Relaxed surfaces of Sr2Fe4GeP3 (P4mm)

Miller indices refer to the conventional cell with roughly a = 3.9 Å, c = 11.8 Å. A slab's termination, or an adsorbate's site, needn't be the most stable one. Unless it was free, the lattice is the bulk crystal's, which may come from another functional.

A (001) slab (8 Fe, 2 Ge, 6 P and 4 Sr atoms), relaxed in r2SCAN with the first 6 atoms held:
20
Lattice="5.4297 0 0 0 5.5898 0 0 0 27.3785" pbc="T T F"
P 2.715 0 11.843
P 0 2.795 11.843
Sr 0 0 13.601
Sr 2.715 2.795 13.601
P 2.715 0 15.31
P 0 2.795 15.31
Sr 2.715 0 8.077
P 0 0 9.324
P 2.715 2.795 9.37
Fe 1.347 1.408 10.615
Fe 4.083 1.408 10.615
Fe 1.347 4.182 10.615
Fe 4.083 4.182 10.615
Fe 1.441 1.426 16.53
Fe 3.989 1.426 16.53
Fe 1.441 4.164 16.53
Fe 3.989 4.164 16.53
Ge 0 0 17.914
Ge 2.715 2.795 18.101
Sr 0 2.795 19.336

A (001) slab (8 Fe, 2 Ge, 6 P and 4 Sr atoms), relaxed in r2SCAN with the first 8 atoms held:
20
Lattice="5.4297 0 0 0 5.5898 0 0 0 25.6314" pbc="T T F"
Fe 1.357 1.397 10.63
Fe 4.072 1.397 10.63
Fe 1.357 4.192 10.63
Fe 4.072 4.192 10.63
P 2.715 0 11.843
P 0 2.795 11.843
Sr 0 0 13.601
Sr 2.715 2.795 13.601
Sr 2.715 0 7.998
Sr 0 2.795 7.998
P 0 0 9.356
P 2.715 2.795 9.356
P 2.715 0 15.331
P 0 2.795 15.331
Fe 1.357 1.397 16.452
Fe 4.072 1.397 16.452
Fe 1.357 4.192 16.452
Fe 4.072 4.192 16.452
Ge 0 0 17.801
Ge 2.715 2.795 17.801
